Relaxed structures: P6/mmm TiB2(0001) on Pnma BaSi2O5(100)

9 cells of TiB2(0001) on 2 of BaSi2O5(100), with [2-1-10] along [01-1]; the film is strained by +0.9% and −2.6% in the plane and +0.3% along its normal. The learned potential PET-MAD placed the film on the substrate, for up to three pairs of terminations. DFT then relaxed up to 6 Å on each side of the interface, with the rest of the substrate held and the rest of the film rigid, and the same atoms of each slab alone.

The interface (72 B, 12 Ba, 60 O, 24 Si and 36 Ti atoms), relaxed in r2SCAN+rVV10:
204
Lattice="4.5807 7.658 0 -4.5807 7.658 0 0 0 46.08" pbc="T T F"
Ba -1.319 9.575 7.121
Ba 3.262 9.575 7.121
O 1.185 3.424 7.47
O -3.397 8.065 7.467
O 1.184 8.065 7.467
O 1.185 11.082 7.47
O 0.204 5.745 8.442
O 0.204 13.403 8.442
Si 0.653 4.213 8.725
Si -3.927 7.277 8.723
Si 0.653 7.277 8.723
Si 0.653 11.871 8.725
O -0.703 3.428 9.251
O -0.7 8.063 9.252
O 3.881 8.063 9.252
O -0.703 11.086 9.251
O 1.588 4.273 10.075
O -2.988 7.214 10.072
O 1.592 7.214 10.072
O 1.588 11.931 10.075
Si -1.661 3.472 10.575
Si -1.66 8.017 10.575
Si 2.921 8.017 10.575
Si -1.661 11.13 10.575
O -2.103 9.573 10.855
O 2.478 9.573 10.855
O -1.083 4.107 11.895
O -1.083 7.38 11.895
O 3.498 7.38 11.895
O -1.083 11.765 11.895
Ba 0.996 5.744 12.466
Ba 0.996 13.401 12.466
Ba -0.996 1.914 13.641
Ba -0.996 9.572 13.641
O 1.083 3.551 14.211
O -3.498 7.936 14.211
O 1.083 7.936 14.211
O 1.083 11.209 14.211
O -2.433 5.744 15.233
O 2.148 5.744 15.233
Si 1.669 4.201 15.527
Si -2.912 7.286 15.527
Si 1.669 7.286 15.527
Si 1.669 11.859 15.527
O -1.591 3.376 16.023
O -1.591 8.111 16.023
O 2.99 8.111 16.023
O -1.591 11.034 16.023
O 0.7 4.282 16.843
O -3.881 7.205 16.843
O 0.7 7.205 16.843
O 0.7 11.94 16.843
Si -0.622 3.457 17.339
Si -0.622 8.03 17.339
Si 3.959 8.03 17.339
Si -0.622 11.115 17.339
O -0.142 1.914 17.633
O -0.142 9.572 17.633
O -1.207 4.107 18.655
O -1.207 7.38 18.655
O 3.373 7.38 18.655
O -1.207 11.765 18.655
Ba -3.287 5.743 19.225
Ba 1.294 5.744 19.225
Ba -1.294 9.572 20.4
Ba 3.287 9.572 20.4
O 1.08 3.473 20.836
O 0.955 8.16 20.969
O 1.053 11.082 20.957
O -2.62 7.332 21.192
O 0.886 5.82 22.058
Si 0.689 4.198 22.185
Si 0.968 7.445 22.372
Si 0.666 11.512 22.426
Si -3.313 6.923 22.545
O 0.455 13.146 22.49
O -0.847 3.881 22.604
O 0.188 0.405 22.945
O -0.765 10.879 22.939
O 2.34 7.72 23.189
O 1.445 3.758 23.541
O -0.13 7.795 23.53
O 1.613 11.036 23.669
O -2.376 6.695 23.874
Si -1.391 3.493 24.133
Si 3.628 8.124 24.121
Si -1.819 10.747 24.21
O -2.125 9.192 24.419
O -0.961 2.007 24.548
Si -1.386 7.781 24.587
Ba 1.282 5.918 25.131
O -1.079 4.507 25.316
O 3.711 7.147 25.371
Ba 0.73 12.752 25.477
O -1.58 11.508 25.582
O -1.004 7.424 26.116
Ti -0.853 4.495 27.631
Ti 3.744 7.151 27.66
Ti 2.274 4.539 27.823
Ti -2.302 7.144 27.82
Ti -0.74 9.677 27.775
Ti 2.197 9.69 27.848
Ti 0.702 2.007 27.86
Ti 0.704 7.141 27.9
Ti 0.756 12.232 28.002
B -0.805 2.87 29.369
B 0.714 3.713 29.357
B -2.321 5.428 29.398
B 0.718 5.412 29.361
B -0.804 6.254 29.36
B 2.248 6.262 29.37
B -3.868 7.975 29.37
B -0.81 7.976 29.388
B 2.254 7.969 29.376
B -2.334 8.819 29.366
B 0.721 8.817 29.402
B 3.771 8.813 29.369
B -2.334 10.524 29.366
B 0.72 10.521 29.426
B -0.808 11.369 29.39
B 2.267 11.372 29.402
B -0.813 13.094 29.379
B 0.718 13.942 29.393
Ti 0.72 2.016 31.006
Ti -0.8 4.567 31.017
Ti 2.245 4.566 31.007
Ti -2.33 7.124 31.011
Ti 0.718 7.112 31.008
Ti 3.774 7.122 31.018
Ti -0.81 9.671 31.013
Ti 2.25 9.668 31.02
Ti 0.718 12.231 31.023
B -0.807 2.869 32.626
B 0.721 3.712 32.624
B -2.333 5.422 32.626
B 0.72 5.422 32.626
B -0.806 6.265 32.624
B 2.248 6.265 32.624
B -3.86 7.974 32.626
B -0.807 7.974 32.626
B 2.247 7.974 32.626
B -2.333 8.818 32.624
B 0.721 8.818 32.624
B 3.774 8.818 32.624
B -2.333 10.527 32.626
B 0.72 10.527 32.626
B -0.806 11.37 32.624
B 2.248 11.37 32.624
B -0.807 13.08 32.626
B 0.721 13.923 32.624
Ti 0.721 2.015 34.239
Ti -0.806 4.567 34.239
Ti 2.247 4.567 34.239
Ti -2.333 7.12 34.239
Ti 0.721 7.12 34.239
Ti 3.774 7.12 34.239
Ti -0.806 9.673 34.239
Ti 2.247 9.673 34.239
Ti 0.721 12.225 34.239
B -0.807 2.867 35.844
B 0.72 3.712 35.843
B -2.334 5.42 35.844
B 0.72 5.42 35.844
B -0.806 6.265 35.843
B 2.247 6.265 35.843
B -3.86 7.972 35.844
B -0.807 7.973 35.844
B 2.247 7.973 35.844
B -2.333 8.817 35.843
B 0.721 8.817 35.843
B 3.774 8.817 35.843
B -2.334 10.525 35.844
B 0.72 10.525 35.844
B -0.806 11.37 35.843
B 2.247 11.37 35.843
B -0.807 13.078 35.844
B 0.72 13.923 35.843
Ti 0.719 2.012 37.484
Ti -0.808 4.565 37.484
Ti 2.246 4.565 37.484
Ti -2.335 7.118 37.484
Ti 0.719 7.118 37.484
Ti 3.773 7.118 37.484
Ti -0.808 9.67 37.484
Ti 2.246 9.67 37.484
Ti 0.719 12.223 37.484
B -0.809 2.864 38.996
B 0.72 3.713 38.996
B -2.336 5.416 38.996
B 0.718 5.416 38.996
B -0.807 6.266 38.996
B 2.247 6.266 38.996
B -3.862 7.969 38.996
B -0.809 7.969 38.996
B 2.245 7.969 38.996
B -2.334 8.818 38.996
B 0.72 8.818 38.996
B 3.774 8.818 38.996
B -2.335 10.521 38.996
B 0.718 10.521 38.996
B -0.807 11.371 38.996
B 2.247 11.371 38.996
B -0.809 13.074 38.996
B 0.72 13.923 38.996

The strained slab of P6/mmm TiB2(0001) alone (72 B and 36 Ti atoms), relaxed in r2SCAN+rVV10:
108
Lattice="4.5807 7.658 0 -4.5807 7.658 0 0 0 25.6" pbc="T T F"
Ti 0.68 1.986 7.236
Ti -0.847 4.539 7.236
Ti 2.207 4.539 7.236
Ti -2.374 7.091 7.236
Ti 0.68 7.091 7.236
Ti 3.734 7.091 7.236
Ti -0.847 9.644 7.236
Ti 2.207 9.644 7.236
Ti 0.68 12.197 7.236
B -0.847 2.84 8.781
B 0.68 3.685 8.781
B -2.374 5.393 8.781
B 0.68 5.393 8.781
B -0.847 6.237 8.781
B 2.207 6.237 8.781
B -3.901 7.946 8.781
B -0.847 7.946 8.781
B 2.206 7.945 8.781
B -2.374 8.79 8.781
B 0.68 8.79 8.781
B 3.733 8.79 8.781
B -2.374 10.498 8.781
B 0.68 10.498 8.781
B -0.847 11.342 8.781
B 2.207 11.342 8.781
B -0.847 13.051 8.781
B 0.68 13.895 8.781
Ti 0.68 1.986 10.405
Ti -0.847 4.539 10.405
Ti 2.207 4.539 10.405
Ti -2.374 7.091 10.405
Ti 0.68 7.091 10.405
Ti 3.733 7.091 10.405
Ti -0.847 9.644 10.405
Ti 2.207 9.644 10.405
Ti 0.68 12.197 10.405
B -0.847 2.841 12.021
B 0.68 3.684 12.02
B -2.374 5.393 12.021
B 0.68 5.393 12.021
B -0.847 6.237 12.02
B 2.207 6.237 12.02
B -3.901 7.946 12.021
B -0.847 7.946 12.021
B 2.207 7.946 12.021
B -2.374 8.79 12.02
B 0.68 8.789 12.02
B 3.734 8.79 12.02
B -2.374 10.499 12.021
B 0.68 10.499 12.021
B -0.847 11.342 12.02
B 2.207 11.342 12.02
B -0.847 13.051 12.021
B 0.68 13.895 12.02
Ti 0.68 1.986 13.635
Ti -0.847 4.539 13.635
Ti 2.207 4.539 13.635
Ti -2.374 7.092 13.635
Ti 0.68 7.092 13.635
Ti 3.733 7.092 13.635
Ti -0.847 9.644 13.635
Ti 2.207 9.644 13.635
Ti 0.68 12.197 13.635
B -0.847 2.839 15.239
B 0.68 3.684 15.238
B -2.374 5.392 15.239
B 0.679 5.392 15.239
B -0.847 6.237 15.238
B 2.207 6.237 15.238
B -3.901 7.944 15.239
B -0.847 7.944 15.239
B 2.206 7.944 15.239
B -2.374 8.789 15.238
B 0.68 8.789 15.238
B 3.733 8.789 15.238
B -2.374 10.497 15.239
B 0.679 10.497 15.239
B -0.847 11.342 15.238
B 2.207 11.342 15.238
B -0.847 13.05 15.239
B 0.68 13.894 15.238
Ti 0.678 1.984 16.879
Ti -0.848 4.537 16.879
Ti 2.205 4.537 16.879
Ti -2.375 7.089 16.879
Ti 0.678 7.089 16.879
Ti 3.732 7.089 16.879
Ti -0.848 9.642 16.879
Ti 2.205 9.642 16.879
Ti 0.678 12.195 16.879
B -0.849 2.835 18.392
B 0.679 3.685 18.391
B -2.376 5.388 18.392
B 0.678 5.388 18.392
B -0.848 6.237 18.391
B 2.206 6.237 18.391
B -3.903 7.941 18.392
B -0.849 7.941 18.392
B 2.204 7.941 18.392
B -2.375 8.79 18.391
B 0.679 8.79 18.391
B 3.733 8.79 18.391
B -2.376 10.493 18.392
B 0.678 10.493 18.392
B -0.848 11.343 18.391
B 2.206 11.343 18.391
B -0.849 13.046 18.392
B 0.679 13.895 18.391

The interface (72 B, 12 Ba, 60 O, 24 Si and 36 Ti atoms), relaxed in r2SCAN+rVV10:
204
Lattice="4.5807 7.658 0 -4.5807 7.658 0 0 0 46.08" pbc="T T F"
Ba -1.319 9.575 6.677
Ba 3.262 9.575 6.677
O 1.185 3.424 7.025
O -3.397 8.065 7.023
O 1.184 8.065 7.023
O 1.185 11.082 7.025
O 0.204 5.745 7.997
O 0.204 13.403 7.997
Si 0.653 4.213 8.28
Si -3.927 7.277 8.279
Si 0.653 7.277 8.279
Si 0.653 11.871 8.28
O -0.703 3.428 8.806
O -0.7 8.063 8.808
O 3.881 8.063 8.808
O -0.703 11.086 8.806
O 1.588 4.273 9.631
O -2.988 7.214 9.628
O 1.592 7.214 9.628
O 1.588 11.931 9.631
Si -1.661 3.472 10.131
Si -1.66 8.017 10.131
Si 2.921 8.017 10.131
Si -1.661 11.13 10.131
O -2.103 9.573 10.411
O 2.478 9.573 10.411
O -1.083 4.107 11.451
O -1.083 7.38 11.451
O 3.498 7.38 11.451
O -1.083 11.765 11.451
Ba 0.996 5.744 12.021
Ba 0.996 13.401 12.021
Ba -0.996 1.914 13.197
Ba -0.996 9.572 13.197
O 1.083 3.551 13.767
O -3.498 7.936 13.767
O 1.083 7.936 13.767
O 1.083 11.209 13.767
O -2.433 5.744 14.789
O 2.148 5.744 14.789
Si 1.669 4.201 15.082
Si -2.912 7.286 15.082
Si 1.669 7.286 15.082
Si 1.669 11.859 15.082
O -1.591 3.376 15.579
O -1.591 8.111 15.579
O 2.99 8.111 15.579
O -1.591 11.034 15.579
O 0.7 4.282 16.399
O -3.881 7.205 16.399
O 0.7 7.205 16.399
O 0.7 11.94 16.399
Si -0.622 3.457 16.895
Si -0.622 8.03 16.895
Si 3.959 8.03 16.895
Si -0.622 11.115 16.895
O -0.142 1.914 17.189
O -0.142 9.572 17.189
O -1.207 4.107 18.21
O -1.207 7.38 18.21
O 3.373 7.38 18.21
O -1.207 11.765 18.21
Ba -3.287 5.743 18.781
Ba 1.294 5.744 18.781
Ba -1.294 9.572 19.956
Ba 3.287 9.572 19.956
O 1.181 3.545 20.511
O -3.407 7.945 20.504
O 1.181 7.941 20.511
O 1.174 11.2 20.504
O 0.153 5.743 21.558
O 0.16 13.401 21.56
Si 0.611 4.189 21.834
Si -3.971 7.301 21.828
Si 0.611 7.297 21.834
Si 0.61 11.844 21.828
O -0.708 3.372 22.342
O -0.708 8.114 22.341
O 3.867 8.11 22.339
O -0.713 11.034 22.339
O 1.581 4.243 23.147
O 1.58 7.243 23.148
O -2.996 7.254 23.138
O 1.585 11.892 23.137
Si -1.657 3.437 23.678
Si -1.657 8.049 23.678
Si 2.917 8.047 23.676
Si -1.663 11.098 23.676
O -2.124 9.573 23.978
O 2.455 9.571 23.978
O -1.118 4.229 24.935
O -1.118 7.257 24.935
O 3.461 7.258 24.932
O -1.12 11.887 24.932
Ba 1 5.743 25.329
Ba 0.969 13.401 25.264
B -0.362 1.484 28.229
B 1.159 2.341 28.216
B -1.904 4.037 28.219
B 1.158 4.045 28.226
B -0.36 4.898 28.228
B 2.679 4.898 28.214
B -0.36 6.586 28.228
B 2.679 6.586 28.214
B -1.904 7.447 28.219
B 1.158 7.439 28.226
B 4.224 7.446 28.22
B -1.9 9.142 28.23
B 1.158 9.143 28.216
B -0.362 10 28.229
B 2.681 10 28.23
B -0.356 11.695 28.22
B -3.421 6.598 28.264
B 1.159 12.544 28.264
Ti -0.368 3.19 29.721
Ti -1.895 5.742 29.731
Ti -0.369 8.294 29.721
Ti 2.687 8.293 29.716
Ti -1.894 10.849 29.716
Ti -0.367 13.4 29.732
Ti 1.16 5.742 29.758
Ti -3.422 8.302 29.754
Ti 1.159 10.84 29.754
B -0.368 1.492 31.39
B 1.159 2.336 31.388
B -1.894 4.042 31.389
B 1.16 4.043 31.388
B -0.367 4.887 31.391
B 2.686 4.887 31.391
B -3.421 6.596 31.392
B -0.368 6.597 31.391
B 2.686 6.597 31.391
B -1.894 7.441 31.389
B 1.16 7.441 31.388
B 4.212 7.441 31.389
B 1.159 9.148 31.388
B -1.894 9.15 31.391
B -0.368 9.992 31.39
B 2.687 9.992 31.391
B -0.368 11.701 31.389
B 1.159 12.545 31.392
Ti -0.367 3.189 33.008
Ti -1.894 5.742 33.008
Ti 1.159 5.742 33.008
Ti -3.421 8.295 33.008
Ti -0.367 8.295 33.008
Ti 2.686 8.295 33.008
Ti -1.894 10.847 33.008
Ti 1.159 10.847 33.008
Ti -0.367 13.4 33.008
B -0.368 1.491 34.623
B 1.16 2.334 34.622
B -1.895 4.044 34.623
B 1.159 4.044 34.623
B -0.367 4.887 34.622
B 2.687 4.887 34.622
B -3.421 6.596 34.623
B -0.368 6.596 34.623
B 2.686 6.596 34.623
B -1.894 7.44 34.622
B 1.16 7.44 34.622
B 4.213 7.44 34.622
B -1.895 9.149 34.623
B 1.159 9.149 34.623
B -0.367 9.992 34.622
B 2.687 9.992 34.622
B -0.368 11.702 34.623
B 1.16 12.545 34.622
Ti -0.368 3.189 36.219
Ti -1.895 5.742 36.219
Ti 1.159 5.742 36.219
Ti -3.422 8.294 36.219
Ti -0.368 8.294 36.219
Ti 2.686 8.294 36.219
Ti -1.895 10.847 36.219
Ti 1.159 10.847 36.219
Ti -0.368 13.4 36.219
B 1.157 2.333 37.849
B -0.37 4.885 37.849
B 2.684 4.885 37.849
B -1.897 7.438 37.849
B 1.157 7.438 37.849
B 4.211 7.438 37.849
B -0.37 9.991 37.849
B 2.684 9.991 37.849
B 1.157 12.543 37.849
B -0.37 1.491 37.85
B -1.897 4.044 37.85
B 1.157 4.044 37.85
B -3.424 6.596 37.85
B -0.37 6.596 37.85
B 2.684 6.596 37.85
B -1.897 9.149 37.85
B 1.157 9.149 37.85
B -0.37 11.702 37.85
Ti -0.37 3.189 39.435
Ti -1.896 5.742 39.435
Ti 1.157 5.742 39.435
Ti -3.423 8.295 39.435
Ti -0.37 8.295 39.435
Ti 2.684 8.295 39.435
Ti -1.896 10.847 39.435
Ti 1.157 10.847 39.435
Ti -0.37 13.4 39.435

The strained slab of P6/mmm TiB2(0001) alone (72 B and 36 Ti atoms), relaxed in r2SCAN+rVV10:
108
Lattice="4.5807 7.658 0 -4.5807 7.658 0 0 0 25.6" pbc="T T F"
B -0.367 1.483 7.186
B 1.16 2.347 7.186
B -1.894 4.036 7.186
B 1.16 4.036 7.186
B -0.367 4.9 7.186
B 2.687 4.9 7.186
B -3.421 6.588 7.186
B -0.367 6.588 7.186
B 2.687 6.588 7.186
B -1.894 7.452 7.186
B 1.16 7.452 7.186
B 4.213 7.452 7.186
B -1.894 9.141 7.186
B 1.16 9.141 7.186
B -0.367 10.005 7.186
B 2.687 10.005 7.186
B -0.367 11.693 7.186
B 1.16 12.558 7.186
Ti -0.367 3.191 8.691
Ti -1.894 5.744 8.691
Ti 1.16 5.744 8.691
Ti -3.421 8.297 8.691
Ti -0.367 8.297 8.691
Ti 2.687 8.297 8.691
Ti -1.894 10.849 8.691
Ti 1.16 10.849 8.691
Ti -0.367 13.402 8.691
B -0.367 1.493 10.348
B 1.16 2.337 10.348
B -1.894 4.046 10.348
B 1.16 4.046 10.348
B -0.367 4.89 10.348
B 2.687 4.89 10.348
B -3.421 6.598 10.348
B -0.367 6.598 10.348
B 2.686 6.598 10.348
B -1.894 7.442 10.348
B 1.16 7.442 10.348
B 4.213 7.442 10.348
B -1.894 9.151 10.348
B 1.16 9.151 10.348
B -0.367 9.995 10.348
B 2.687 9.995 10.348
B -0.367 11.703 10.348
B 1.16 12.548 10.348
Ti -0.367 3.191 11.965
Ti -1.894 5.744 11.965
Ti 1.16 5.744 11.965
Ti -3.421 8.297 11.965
Ti -0.367 8.297 11.965
Ti 2.687 8.297 11.965
Ti -1.894 10.849 11.965
Ti 1.16 10.849 11.965
Ti -0.367 13.402 11.965
B -0.367 1.493 13.58
B 1.16 2.337 13.579
B -1.894 4.046 13.58
B 1.159 4.046 13.58
B -0.367 4.889 13.579
B 2.687 4.889 13.579
B -3.421 6.598 13.58
B -0.367 6.598 13.58
B 2.686 6.598 13.58
B -1.894 7.442 13.579
B 1.16 7.442 13.579
B 4.214 7.442 13.579
B -1.894 9.151 13.58
B 1.159 9.151 13.58
B -0.367 9.995 13.579
B 2.687 9.995 13.579
B -0.367 11.704 13.58
B 1.16 12.547 13.579
Ti -0.368 3.191 15.177
Ti -1.895 5.744 15.177
Ti 1.159 5.744 15.177
Ti -3.422 8.296 15.177
Ti -0.368 8.296 15.177
Ti 2.686 8.296 15.177
Ti -1.895 10.849 15.177
Ti 1.159 10.849 15.177
Ti -0.368 13.402 15.177
B -0.369 1.493 16.808
B 1.157 2.335 16.807
B -1.896 4.046 16.808
B 1.157 4.046 16.808
B -0.369 4.888 16.807
B 2.684 4.888 16.807
B -3.423 6.598 16.808
B -0.37 6.598 16.808
B 2.684 6.598 16.808
B -1.896 7.44 16.807
B 1.157 7.44 16.807
B 4.211 7.44 16.807
B -1.896 9.151 16.808
B 1.157 9.151 16.808
B -0.369 9.993 16.807
B 2.684 9.993 16.807
B -0.37 11.704 16.808
B 1.157 12.546 16.807
Ti -0.369 3.191 18.392
Ti -1.896 5.744 18.392
Ti 1.157 5.744 18.392
Ti -3.423 8.297 18.392
Ti -0.369 8.297 18.392
Ti 2.684 8.297 18.392
Ti -1.896 10.849 18.392
Ti 1.157 10.849 18.392
Ti -0.369 13.402 18.392
